Relaxed structures from a DFT study of an O vacancy near the interface of orthorhombic Hf0.5Zr0.5O2(100) on amorphous SiO2

They can include metastable forms and reference structures, such as a clean host or a free molecule. Learned potentials proposed many of the starting structures, and made any amorphous part.

A periodic cell (Hf25O173Si37Zr25, charge +1, net moment 1 μB), relaxed in HSE06:
260
Lattice="11.3069 0 0 0.0483 11.343 0 0 0 25.8547" pbc="T T T"
O 9.692 7.966 0.017
O 11.201 10.244 0.056
O 6.749 1.046 0.187
O 2.885 5.988 0.153
O 4.962 7.635 0.227
O 9.314 1.87 0.288
O 0.348 6.764 0.32
O 7.273 8.833 0.259
O 4.899 4.111 0.424
O 2.453 10.906 0.38
Hf 1.097 4.956 0.947
Zr 2.421 1.815 0.956
Zr 9.122 4.104 0.95
Hf 3.559 9.27 1.038
Zr 11.296 8.577 1.196
Zr 4.65 5.83 1.286
Zr 6.835 10.67 1.286
Hf 10.464 0.587 1.44
Hf 5.92 2.761 1.373
Hf 8.23 7.378 1.398
O 4.246 1.597 1.801
O 8.793 10.732 1.765
O 10.916 3.695 1.852
O 6.592 6.184 1.874
O 1.862 8.443 1.889
O 7.695 3.309 2.442
O 5.322 10.08 2.418
O 0.93 1.076 2.472
O 2.023 3.386 2.457
O 8.893 5.592 2.587
O 4.162 7.902 2.649
O 9.909 7.913 2.558
O 3.218 5.569 2.657
O 11.034 10.212 2.693
O 6.483 1.006 2.761
O 0.716 6.135 2.936
O 5.302 4.015 3.022
O 7.489 8.678 2.959
O 9.798 1.612 3.117
O 3.015 10.737 3.052
Zr 4.593 0.494 3.616
Zr 0.264 2.829 3.616
Zr 7.059 5.096 3.644
Zr 2.43 7.309 3.599
Zr 9.269 9.679 3.715
Hf 7.956 1.797 4.026
Hf 3.434 4.058 4.014
Hf 10.312 6.283 4.004
Hf 5.65 8.58 3.955
Hf 1.255 10.873 3.985
O 3.518 1.972 4.491
O 10.358 4.228 4.533
O 5.842 6.525 4.478
O 1.266 8.781 4.503
O 8.118 11.09 4.552
O 9.585 8.073 5.046
O 5.074 10.334 5.043
O 0.52 1.27 5.05
O 7.31 3.544 5.071
O 2.765 5.8 5.117
O 1.692 3.532 5.242
O 8.481 5.803 5.205
O 3.955 8.07 5.255
O 10.717 10.363 5.27
O 6.209 1.278 5.36
O 4.692 4.247 5.721
O 0.194 6.512 5.715
O 6.978 8.816 5.658
O 2.472 11.075 5.734
O 9.186 2.014 5.769
Zr 0.103 8.609 6.238
Zr 2.319 1.783 6.288
Zr 9.125 4.071 6.28
Zr 4.577 6.332 6.268
Zr 6.866 10.871 6.282
Hf 10.374 0.615 6.613
Hf 8.117 7.399 6.555
Hf 3.657 9.665 6.605
Hf 5.861 2.87 6.661
Hf 1.377 5.118 6.65
O 6.431 6.214 7.099
O 1.939 8.544 7.13
O 4.146 1.735 7.212
O 10.951 3.97 7.19
O 8.68 10.838 7.215
O 0.826 1.128 7.628
O 9.896 7.948 7.622
O 7.641 3.43 7.73
O 3.154 5.654 7.692
O 5.414 10.233 7.674
O 8.784 5.682 7.824
O 11.066 10.187 7.798
O 1.998 3.382 7.945
O 4.283 7.974 7.855
O 6.537 1.154 8.004
O 0.773 6.269 8.335
O 7.525 8.537 8.281
O 9.769 1.721 8.448
O 5.264 3.958 8.426
O 3.071 10.819 8.382
Zr 9.271 9.634 8.805
Zr 6.947 5.234 8.898
Zr 2.51 7.432 8.87
Zr 4.76 0.621 8.965
Zr 0.184 2.873 8.951
Hf 1.224 10.83 9.141
Hf 10.232 6.377 9.164
Hf 7.928 1.998 9.325
Hf 3.441 4.035 9.342
Hf 5.711 8.712 9.267
O 1.207 8.79 9.646
O 5.723 6.628 9.67
O 10.32 4.344 9.823
O 3.579 1.961 10.01
O 0.592 1.202 10.163
O 2.749 5.819 10.248
O 9.639 8.116 10.201
O 10.609 10.398 10.309
O 5.132 10.453 10.296
O 7.306 3.716 10.42
O 8.427 5.964 10.387
O 3.889 8.192 10.52
O 6.301 1.388 10.641
O 1.624 3.531 10.621
O 7.12 9.033 10.829
O 0.03 6.551 11.002
O 9.182 2.208 11.105
O 4.686 4.309 11.052
O 2.247 10.864 11.128
Zr 4.468 6.41 11.43
Zr 0.12 8.666 11.42
Zr 2.207 1.573 11.523
Zr 9.053 4.287 11.497
Hf 10.157 0.491 11.651
Hf 8.252 7.585 11.783
Zr 6.653 10.92 11.752
Hf 1.26 5.275 11.854
Hf 5.925 3.049 12.125
O 6.403 6.458 12.12
O 1.802 8.25 12.269
Hf 3.331 9.504 12.309
O 8.489 11.15 12.277
O 10.882 4.001 12.509
O 0.355 1.523 12.671
O 3.024 5.859 12.825
O 9.885 8.216 12.852
O 10.961 10.356 12.933
O 3.472 1.048 12.979
O 8.79 5.847 12.966
O 4.618 7.796 13.139
O 5.121 10.419 13.145
O 6.075 1.272 13.165
O 7.448 3.868 13.222
O 1.927 3.352 13.277
Si 0.325 2.931 13.447
O 7.265 8.425 13.417
Si 6.121 7.335 13.523
O 4.566 3.454 13.583
Si 4.765 0.545 13.827
O 0.823 5.865 13.768
Si 10.33 9.296 14.006
Si 7.823 5.222 14.133
O 2.67 9.894 14.151
Si 2.293 6.163 14.32
Si 3.199 3.562 14.396
O 6.528 6.144 14.579
O 0.294 8.733 14.799
O 11.05 2.734 14.885
O 9.188 9.613 15.104
O 2.939 4.947 15.172
O 2.537 7.488 15.179
Si 1.857 8.963 15.174
O 4.73 0.699 15.443
O 2.864 2.404 15.477
O 8.686 5.027 15.473
O 0.344 0.328 15.981
Si 11.055 1.804 16.209
Si 4.078 1.868 16.398
O 9.508 7.379 16.441
O 9.498 1.625 16.591
O 5.046 3.173 16.554
Si 9.199 8.966 16.615
Si 9.397 5.795 16.729
O 1.765 9.585 16.681
O 10.789 5.036 17.056
Si 0.531 10.525 17.145
O 0.539 2.66 17.322
O 7.478 3.082 17.345
O 7.776 9.163 17.412
O 10.436 9.712 17.366
Si 6.022 3.593 17.775
O 3.637 1.431 17.894
Si 8.695 2.19 17.87
Si 11.076 3.838 18.126
O 8.606 5.588 18.1
O 6.075 5.169 18.163
O 0.787 0.003 18.506
O 8.111 0.945 18.694
O 9.729 3.122 18.707
Si 7.072 8.927 18.887
Si 7.319 5.824 19.011
O 5.537 2.754 19.062
O 5.461 9.068 19.181
O 0.666 4.345 19.337
O 7.308 7.395 19.291
Si 4.228 1.86 19.363
O 1.297 6.899 19.693
O 7.792 9.965 19.892
Si 8.456 0.06 19.994
O 0.574 9.367 20.047
Si 0.317 10.94 19.984
O 4.679 0.536 20.141
O 10.072 11.223 20.134
O 3.28 2.665 20.413
O 7.454 5.07 20.424
Si 1.168 5.439 20.378
O 3.093 8.724 20.429
Si 1.558 8.233 20.573
Si 4.698 8.798 20.61
O 2.629 5.096 20.939
O 1.004 0.414 21.148
O 5.075 4.352 21.244
O 7.98 0.877 21.277
O 5.207 7.451 21.355
Si 3.561 3.905 21.451
Si 4.685 0.164 21.72
Si 6.585 4.615 21.704
O 0.182 5.529 21.663
O 5.077 9.943 21.696
O 1.058 7.949 22.094
O 7.234 3.256 22.265
O 3.266 0.405 22.396
Si 7.236 1.662 22.434
O 5.741 1.067 22.542
Si 1.694 0.628 22.575
O 6.513 5.771 22.839
Si 0.453 6.627 22.828
Si 5.48 7.019 22.892
O 3.35 3.66 23.045
O 1.387 2.101 23.175
O 4.106 6.674 23.656
O 10.407 6.757 23.694
O 1.23 10.897 23.688
O 8.076 1.392 23.797
O 6.184 8.216 23.752
O 1.621 6.218 23.852
Si 2.498 2.828 24.143
Si 2.84 6.928 24.658
O 3.306 1.723 24.986
O 2.679 8.454 25.169
Si 7.932 1.887 25.297
Si 10.199 6.426 25.278
Si 5.896 8.665 25.254
Si 1.143 11.079 25.272
O 1.866 3.556 25.506
O 10.689 4.781 25.54
O 7.445 3.386 25.669
O 5.223 10.086 25.652
O 0.595 1.199 25.804
O 8.653 5.878 25.832

A periodic cell (Hf25O173Si37Zr25), relaxed in HSE06:
260
Lattice="11.3069 0 0 0.0483 11.343 0 0 0 25.8547" pbc="T T T"
O 9.693 7.977 0.025
O 11.206 10.247 0.06
O 6.747 1.058 0.186
O 2.887 5.995 0.163
O 4.96 7.643 0.243
O 9.315 1.881 0.287
O 0.353 6.778 0.324
O 7.272 8.844 0.262
O 4.905 4.131 0.414
O 2.455 10.918 0.384
Zr 2.413 1.827 0.966
Zr 9.118 4.118 0.96
Hf 1.099 4.97 0.964
Hf 3.562 9.29 1.067
Zr 11.296 8.586 1.213
Zr 4.649 5.836 1.308
Zr 6.835 10.684 1.294
Hf 10.462 0.598 1.446
Hf 5.915 2.778 1.373
Hf 8.229 7.392 1.409
O 4.242 1.614 1.795
O 8.791 10.746 1.761
O 10.913 3.706 1.851
O 6.592 6.202 1.878
O 1.861 8.456 1.894
O 7.689 3.323 2.437
O 5.317 10.088 2.416
O 0.93 1.087 2.467
O 2.017 3.401 2.452
O 8.889 5.607 2.592
O 9.903 7.927 2.568
O 3.2 5.583 2.66
O 4.155 7.915 2.668
O 11.028 10.227 2.7
O 6.476 1.019 2.757
O 0.706 6.151 2.937
O 5.293 4.048 3.006
O 7.485 8.696 2.962
O 3.014 10.746 3.04
O 9.793 1.628 3.111
Zr 4.592 0.508 3.625
Zr 0.256 2.845 3.625
Zr 2.422 7.325 3.623
Zr 7.059 5.115 3.658
Zr 9.266 9.693 3.732
Hf 7.951 1.811 4.03
Hf 3.43 4.078 4.025
Hf 10.307 6.298 4.022
Hf 5.651 8.593 3.971
Hf 1.255 10.88 3.992
O 3.516 1.992 4.476
O 10.352 4.245 4.527
O 5.84 6.539 4.479
O 1.26 8.796 4.51
O 8.112 11.105 4.546
O 0.515 1.282 5.037
O 5.07 10.346 5.038
O 7.304 3.559 5.059
O 2.76 5.816 5.122
O 9.577 8.093 5.056
O 1.688 3.549 5.238
O 8.478 5.824 5.222
O 3.955 8.08 5.269
O 10.718 10.377 5.28
O 6.203 1.293 5.35
O 4.695 4.268 5.714
O 0.195 6.533 5.715
O 6.978 8.831 5.667
O 2.481 11.095 5.719
O 9.181 2.03 5.759
Zr 2.314 1.799 6.291
Zr 9.108 4.084 6.302
Zr 4.578 6.345 6.287
Zr 0.078 8.629 6.274
Zr 6.858 10.891 6.297
Hf 10.366 0.635 6.62
Hf 8.123 7.428 6.591
Hf 3.649 9.681 6.617
Hf 5.861 2.882 6.669
Hf 1.366 5.136 6.66
O 6.428 6.247 7.112
O 1.925 8.571 7.136
O 4.136 1.755 7.201
O 10.944 3.99 7.179
O 8.674 10.861 7.205
O 0.827 1.141 7.604
O 9.895 7.957 7.633
O 7.626 3.448 7.71
O 3.146 5.67 7.691
O 5.403 10.246 7.661
O 8.774 5.697 7.841
O 11.036 10.22 7.826
O 1.987 3.402 7.941
O 4.272 7.991 7.869
O 6.522 1.171 7.988
O 0.762 6.283 8.338
O 7.523 8.581 8.312
O 9.773 1.754 8.433
O 5.248 3.976 8.419
O 3.064 10.836 8.37
Zr 6.945 5.225 8.91
Zr 2.503 7.442 8.881
Zr 9.224 9.747 8.886
Zr 4.754 0.638 8.967
Zr 0.178 2.89 8.954
Hf 1.219 10.836 9.145
Hf 10.215 6.424 9.176
Hf 3.429 4.042 9.349
Hf 5.712 8.724 9.283
Hf 7.938 1.925 9.366
O 5.716 6.628 9.68
O 1.213 8.791 9.652
O 10.322 4.364 9.828
O 3.549 1.974 9.994
O 0.62 1.221 10.121
O 9.613 8.159 10.221
O 2.739 5.833 10.25
O 10.664 10.395 10.344
O 5.131 10.466 10.266
O 7.305 3.719 10.419
O 8.422 5.981 10.396
O 3.89 8.202 10.538
O 6.226 1.448 10.629
O 1.614 3.549 10.626
O 7.053 8.988 10.91
O 4.671 4.316 11.047
O 11.325 6.569 11.005
O 9.157 2.225 11.137
O 2.259 10.864 11.122
Zr 4.466 6.415 11.436
Zr 0.127 8.681 11.437
Zr 2.185 1.568 11.515
Zr 9.046 4.295 11.493
Hf 10.034 0.453 11.657
Zr 6.731 10.97 11.675
Hf 1.241 5.283 11.85
Hf 8.244 7.579 11.82
Hf 5.917 3.063 12.114
O 6.395 6.411 12.143
O 1.813 8.257 12.28
Hf 3.352 9.514 12.299
O 10.871 4.011 12.514
O 8.475 11.119 12.495
O 0.306 1.517 12.622
O 3.011 5.846 12.824
O 9.894 8.206 12.874
O 10.975 10.346 12.936
O 3.471 1.043 12.967
O 8.785 5.832 12.983
O 6.083 1.285 13.137
O 5.139 10.418 13.092
O 7.458 3.841 13.231
O 4.624 7.77 13.162
O 1.906 3.324 13.274
Si 0.3 2.906 13.421
O 7.29 8.334 13.499
O 4.55 3.456 13.578
Si 6.116 7.278 13.552
Si 4.784 0.533 13.783
O 0.81 5.872 13.769
Si 10.337 9.3 14.011
Si 7.819 5.19 14.14
O 2.695 9.887 14.159
Si 2.284 6.155 14.315
Si 3.18 3.548 14.383
O 6.501 6.07 14.602
O 0.302 8.743 14.819
O 11.047 2.706 14.872
O 9.204 9.616 15.123
O 2.912 4.928 15.169
O 2.535 7.475 15.185
Si 1.872 8.958 15.171
O 4.75 0.694 15.409
O 2.868 2.392 15.477
O 8.692 5.015 15.484
O 0.355 0.316 15.989
Si 11.061 1.791 16.201
Si 4.098 1.852 16.369
O 5.062 3.161 16.543
O 9.516 7.372 16.457
O 9.508 1.607 16.598
Si 9.215 8.962 16.622
Si 9.402 5.787 16.73
O 1.786 9.576 16.686
O 10.795 5.03 17.062
Si 0.549 10.511 17.147
O 0.541 2.654 17.316
O 7.491 3.076 17.345
O 7.793 9.162 17.426
O 10.453 9.7 17.383
Si 6.031 3.586 17.764
O 3.663 1.415 17.874
Si 8.702 2.179 17.87
Si 11.08 3.828 18.125
O 8.616 5.581 18.109
O 6.083 5.161 18.159
O 0.855 11.334 18.511
O 8.107 0.94 18.699
O 9.736 3.109 18.71
Si 7.081 8.923 18.894
Si 7.325 5.817 19.009
O 5.546 2.751 19.056
O 5.469 9.064 19.188
Si 4.237 1.853 19.345
O 0.661 4.338 19.344
O 7.31 7.389 19.294
O 1.292 6.894 19.698
O 7.795 9.96 19.906
Si 8.46 0.057 19.998
Si 0.324 10.937 19.985
O 4.684 0.534 20.135
O 0.576 9.364 20.06
O 10.077 11.222 20.125
O 3.287 2.662 20.395
O 7.453 5.069 20.427
Si 1.166 5.434 20.382
O 3.096 8.715 20.425
Si 1.56 8.228 20.577
Si 4.701 8.796 20.614
O 2.631 5.089 20.931
O 0.999 0.414 21.154
O 5.076 4.347 21.241
O 7.992 0.875 21.284
Si 3.561 3.896 21.443
O 5.21 7.453 21.365
Si 4.683 0.168 21.716
Si 6.583 4.614 21.706
O 0.19 5.526 21.674
O 5.07 9.945 21.698
O 1.065 7.945 22.098
O 7.234 3.256 22.263
O 3.264 0.416 22.388
Si 7.24 1.661 22.438
O 5.745 1.067 22.535
Si 1.692 0.634 22.58
O 6.51 5.769 22.841
Si 0.46 6.627 22.84
Si 5.479 7.021 22.904
O 3.346 3.654 23.035
O 1.381 2.108 23.173
O 4.106 6.676 23.664
O 10.412 6.766 23.7
O 1.236 10.902 23.693
O 8.076 1.396 23.801
O 6.182 8.216 23.764
O 1.629 6.224 23.861
Si 2.491 2.835 24.147
Si 2.844 6.939 24.675
O 3.298 1.729 24.984
O 2.686 8.465 25.176
Si 7.932 1.899 25.302
Si 10.201 6.439 25.289
Si 5.891 8.672 25.268
Si 1.146 11.085 25.279
O 1.862 3.569 25.506
O 10.689 4.796 25.547
O 7.447 3.399 25.663
O 5.221 10.095 25.654
O 0.592 1.206 25.8
O 8.652 5.892 25.837

A periodic cell (Hf25O173Si37Zr25, charge -1, net moment 1 μB), relaxed in HSE06:
260
Lattice="11.3069 0 0 0.0483 11.343 0 0 0 25.8547" pbc="T T T"
O 9.694 7.962 0.027
O 11.207 10.229 0.052
O 6.746 1.044 0.191
O 2.892 5.982 0.158
O 4.962 7.627 0.247
O 9.315 1.868 0.286
O 0.362 6.771 0.319
O 7.274 8.834 0.262
O 4.904 4.121 0.414
O 2.453 10.907 0.389
Zr 2.406 1.814 0.979
Zr 9.12 4.108 0.971
Hf 1.104 4.968 0.993
Hf 3.561 9.286 1.095
Zr 11.294 8.574 1.219
Zr 4.647 5.822 1.321
Zr 6.832 10.67 1.309
Hf 5.907 2.768 1.381
Hf 8.226 7.377 1.413
Hf 10.459 0.585 1.451
O 4.237 1.601 1.796
O 8.787 10.738 1.762
O 10.914 3.687 1.851
O 6.595 6.182 1.874
O 1.86 8.441 1.894
O 7.684 3.306 2.44
O 5.309 10.071 2.423
O 0.926 1.07 2.464
O 2.011 3.38 2.456
O 3.177 5.566 2.65
O 8.89 5.591 2.586
O 9.899 7.913 2.569
O 4.15 7.897 2.674
O 11.024 10.213 2.69
O 6.465 1.003 2.763
O 0.697 6.136 2.927
O 5.283 4.043 3
O 7.478 8.686 2.953
O 3.008 10.727 3.035
O 9.786 1.608 3.11
Zr 4.587 0.49 3.642
Zr 0.248 2.823 3.64
Zr 2.415 7.32 3.643
Zr 7.063 5.098 3.664
Zr 9.263 9.681 3.738
Hf 7.946 1.788 4.047
Hf 3.421 4.063 4.026
Hf 10.308 6.282 4.035
Hf 5.652 8.58 3.987
Hf 1.246 10.861 3.999
O 3.51 1.977 4.473
O 10.346 4.22 4.522
O 5.839 6.524 4.467
O 1.252 8.79 4.51
O 8.096 11.084 4.555
O 0.511 1.262 5.037
O 5.056 10.329 5.045
O 7.292 3.539 5.057
O 2.758 5.8 5.114
O 9.575 8.077 5.051
O 1.681 3.534 5.236
O 8.483 5.793 5.208
O 3.951 8.06 5.263
O 10.687 10.37 5.255
O 6.194 1.273 5.36
O 4.676 4.243 5.71
O 0.197 6.511 5.704
O 6.976 8.819 5.669
O 2.471 11.083 5.717
O 9.169 1.999 5.763
Zr 2.301 1.788 6.3
Zr 9.101 4.053 6.31
Zr 4.577 6.322 6.287
Zr 0.038 8.643 6.314
Zr 6.86 10.874 6.327
Hf 8.136 7.396 6.589
Hf 3.623 9.66 6.617
Hf 10.35 0.586 6.658
Hf 5.847 2.863 6.682
Hf 1.36 5.129 6.66
O 6.423 6.167 7.074
O 1.927 8.52 7.117
O 4.117 1.737 7.208
O 10.943 3.977 7.169
O 8.651 10.844 7.252
O 0.809 1.161 7.608
O 9.896 7.903 7.617
O 7.613 3.427 7.71
O 3.15 5.654 7.685
O 5.374 10.227 7.668
O 8.778 5.655 7.829
O 11.086 10.215 7.764
O 1.984 3.398 7.943
O 4.279 7.975 7.859
O 6.485 1.179 7.997
O 0.772 6.261 8.337
O 7.459 8.385 8.285
O 9.756 1.763 8.438
O 5.239 3.966 8.424
O 3.039 10.814 8.37
Zr 6.943 5.226 8.895
Zr 2.503 7.432 8.87
Zr 4.738 0.6 8.986
Zr 0.169 2.889 8.952
Zr 8.877 9.796 9.102
Hf 1.164 10.826 9.124
Hf 10.214 6.444 9.15
Hf 3.426 4.032 9.344
Hf 5.708 8.736 9.262
Hf 7.924 1.915 9.38
O 1.232 8.786 9.644
O 5.709 6.622 9.672
O 10.326 4.368 9.825
O 3.544 1.966 9.984
O 0.598 1.224 10.121
O 2.745 5.825 10.248
O 9.646 8.136 10.234
O 5.086 10.443 10.337
O 7.298 3.724 10.422
O 8.423 5.984 10.375
O 10.665 10.386 10.355
O 3.896 8.192 10.523
O 1.613 3.548 10.628
O 6.209 1.463 10.652
O 7.27 9.103 10.771
O 0.043 6.571 10.991
O 9.16 2.247 11.136
O 4.666 4.316 11.057
O 2.253 10.878 11.124
Zr 4.471 6.416 11.422
Zr 0.138 8.693 11.416
Zr 2.179 1.563 11.504
Zr 9.055 4.301 11.469
Hf 10.038 0.46 11.642
Zr 6.764 11.015 11.675
Hf 1.248 5.29 11.842
Hf 8.293 7.591 11.783
Hf 5.915 3.08 12.124
O 6.418 6.476 12.106
O 1.83 8.285 12.276
Hf 3.374 9.536 12.255
O 10.871 4.029 12.518
O 8.482 11.188 12.542
O 0.313 1.533 12.624
O 3.02 5.863 12.822
O 9.916 8.212 12.879
O 10.98 10.367 12.938
O 3.481 1.088 12.963
O 8.805 5.859 12.968
O 4.631 7.8 13.136
O 5.143 10.445 13.095
O 6.09 1.318 13.164
O 7.442 3.889 13.238
O 1.905 3.353 13.284
Si 0.302 2.923 13.416
O 7.282 8.441 13.395
Si 6.138 7.355 13.501
O 4.556 3.494 13.601
Si 4.783 0.555 13.78
O 0.814 5.905 13.762
Si 10.352 9.317 14.004
Si 7.829 5.24 14.121
O 2.714 9.922 14.136
Si 2.288 6.186 14.303
Si 3.177 3.581 14.385
O 6.546 6.175 14.576
O 0.315 8.777 14.829
O 11.048 2.724 14.871
Si 1.894 8.993 15.144
O 9.212 9.614 15.122
O 2.905 4.961 15.174
O 2.55 7.506 15.171
O 4.739 0.713 15.412
O 2.865 2.428 15.487
O 8.685 5.045 15.478
O 0.36 0.333 15.986
Si 11.064 1.806 16.193
Si 4.095 1.874 16.365
O 9.533 7.383 16.474
O 9.512 1.62 16.601
O 5.067 3.177 16.551
Si 9.235 8.973 16.622
Si 9.404 5.798 16.727
O 1.814 9.605 16.671
O 10.793 5.033 17.061
Si 0.569 10.524 17.137
O 0.543 2.661 17.318
O 7.497 3.09 17.355
O 7.812 9.173 17.433
O 10.473 9.713 17.382
Si 6.035 3.597 17.769
O 3.663 1.437 17.874
Si 8.708 2.189 17.873
Si 11.084 3.835 18.124
O 8.62 5.586 18.109
O 6.087 5.173 18.165
O 0.872 11.341 18.508
O 8.112 0.951 18.704
O 9.742 3.116 18.718
Si 7.094 8.93 18.895
Si 7.332 5.825 19.012
O 5.55 2.763 19.063
O 5.479 9.065 19.189
Si 4.24 1.864 19.344
O 0.668 4.346 19.341
O 7.324 7.397 19.299
O 1.306 6.898 19.7
O 7.801 9.97 19.91
Si 8.47 0.065 19.999
Si 0.336 10.943 19.979
O 4.686 0.539 20.127
O 0.589 9.368 20.054
O 10.088 11.225 20.114
O 3.293 2.666 20.402
O 7.456 5.075 20.43
Si 1.175 5.437 20.385
O 3.105 8.716 20.433
Si 1.567 8.232 20.581
Si 4.711 8.798 20.617
O 2.638 5.089 20.935
O 1.002 0.415 21.157
O 8.009 0.88 21.289
O 5.08 4.348 21.256
O 5.222 7.457 21.368
Si 3.565 3.897 21.457
Si 4.686 0.174 21.709
Si 6.59 4.618 21.712
O 0.195 5.53 21.672
O 5.081 9.953 21.693
O 1.057 7.95 22.095
O 7.247 3.26 22.26
O 3.268 0.418 22.38
Si 7.248 1.665 22.441
O 5.749 1.077 22.521
Si 1.695 0.634 22.586
O 6.521 5.776 22.843
Si 0.464 6.627 22.844
Si 5.483 7.023 22.911
O 3.344 3.65 23.045
O 1.383 2.109 23.173
O 4.11 6.669 23.66
O 10.415 6.754 23.702
O 1.243 10.898 23.693
O 8.071 1.393 23.806
O 6.178 8.221 23.769
O 1.641 6.227 23.851
Si 2.489 2.83 24.162
Si 2.851 6.936 24.682
O 3.294 1.715 24.984
O 2.695 8.461 25.177
Si 7.928 1.888 25.313
Si 10.206 6.425 25.296
Si 5.887 8.664 25.28
Si 1.146 11.073 25.283
O 1.863 3.56 25.517
O 10.695 4.788 25.558
O 7.444 3.388 25.666
O 5.217 10.086 25.666
O 0.589 1.193 25.797
O 8.654 5.878 25.832
